Relaxed crystal structures

LiDyTe2 (P2/m), relaxed in r2SCAN+rVV10:
{"group": "P2/m", "cell": {"a": 7.438, "b": 4.362, "c": 7.564, "beta": 93.77}, "sites": [["Li", "2m", 0.3984, 0, 0.6952], ["Dy", "1a", 0, 0, 0], ["Dy", "1f", 0, 0.5, 0.5], ["Te", "2m", 0.2364, 0, 0.3476], ["Te", "2n", 0.2395, 0.5, 0.8518]]}

LiYTe2 (P-3m1), relaxed in r2SCAN+rVV10:
{"group": "P-3m1", "cell": {"a": 4.294, "c": 7.131}, "sites": [["Y", "1a", 0, 0, 0], ["Li", "1b", 0, 0, 0.5], ["Te", "2d", "1/3", "2/3", 0.256]]}

LiScTe2 (P-3m1), relaxed in r2SCAN+rVV10:
{"group": "P-3m1", "cell": {"a": 4.137, "c": 6.927}, "sites": [["Sc", "1a", 0, 0, 0], ["Li", "1b", 0, 0, 0.5], ["Te", "2d", "1/3", "2/3", 0.2452]]}

LiLuTe2 (P-3m1), relaxed in r2SCAN+rVV10:
{"group": "P-3m1", "cell": {"a": 4.24, "c": 7.045}, "sites": [["Lu", "1a", 0, 0, 0], ["Li", "1b", 0, 0, 0.5], ["Te", "2d", "1/3", "2/3", 0.2517]]}

LiLuTe2 (R-3m), relaxed in r2SCAN+rVV10:
{"group": "R-3m", "cell": {"a": 4.261, "c": 20.987}, "sites": [["Lu", "3a", 0, 0, 0], ["Li", "3b", 0, 0, 0.5], ["Te", "6c", 0, 0, 0.2497]]}

LiThAsTe (R3m), relaxed in r2SCAN+rVV10:
{"group": "R3m", "cell": {"a": 4.349, "c": 20.211}, "sites": [["Th", "3a", 0, 0, 0], ["Li", "3a", 0, 0, 0.5242], ["As", "3a", 0, 0, 0.2617], ["Te", "3a", 0, 0, 0.7658]]}
